Relaxed crystal structures

RhBi2 (P31m), relaxed in PBEsol:
{"group": "P31m", "cell": {"a": 6.597, "c": 5.883}, "sites": [["Rh", "3c", 0.2547, 0, 0.363], ["Bi", "1a", 0, 0, 0.0126], ["Bi", "2b", "1/3", "2/3", 0.1524], ["Bi", "3c", 0.6126, 0, 0.6236]]}

RhBi2 (P31m), relaxed in r2SCAN:
{"group": "P31m", "cell": {"a": 6.664, "c": 6.076}, "sites": [["Rh", "3c", 0.2581, 0, 0.363], ["Bi", "1a", 0, 0, 0.0283], ["Bi", "2b", "1/3", "2/3", 0.1637], ["Bi", "3c", 0.619, 0, 0.6166]]}

NiRh2Bi6 (Cm), relaxed in r2SCAN:
{"group": "Cm", "cell": {"a": 6.533, "b": 11.445, "c": 6.135, "beta": 90.87}, "sites": [["Ni", "2a", 0.255, 0, 0.363], ["Rh", "4b", 0.8639, 0.1284, 0.3602], ["Bi", "2a", 0.0034, 0, 0.0328], ["Bi", "4b", -0.0146, 0.3349, 0.163], ["Bi", "2a", 0.6142, 0, 0.6209], ["Bi", "4b", 0.6953, 0.3129, 0.612]]}

Rh2CuBi6 (Cm), relaxed in r2SCAN:
{"group": "Cm", "cell": {"a": 6.482, "b": 11.565, "c": 6.17, "beta": 90.2}, "sites": [["Cu", "2a", 0.268, 0, 0.363], ["Rh", "4b", 0.8955, 0.1285, 0.3569], ["Bi", "2a", 0.0089, 0, 0.0189], ["Bi", "4b", 0.0174, 0.332, 0.16], ["Bi", "2a", 0.6497, 0, 0.6237], ["Bi", "4b", 0.724, 0.3057, 0.6161]]}

NiRh2Bi6 (Pnnm), relaxed in r2SCAN:
{"group": "Pnnm", "cell": {"a": 5.832, "b": 6.761, "c": 11.21}, "sites": [["Ni", "2a", 0, 0, 0], ["Rh", "4e", 0, 0, 0.3457], ["Bi", "4g", 0.1928, 0.3485, 0], ["Bi", "8h", 0.2128, 0.3619, 0.3325]]}

NiRh2Bi6 (P21/c), relaxed in r2SCAN:
{"group": "P2_1/c", "cell": {"a": 9.423, "b": 6.792, "c": 6.941, "beta": 95.09}, "sites": [["Ni", "2a", 0, 0, 0], ["Rh", "4e", 0.3475, -0.0011, 0.3717], ["Bi", "4e", 0.0728, 0.3568, 0.8622], ["Bi", "4e", 0.4003, 0.3597, 0.2311], ["Bi", "4e", 0.7378, 0.3579, 0.4963]]}
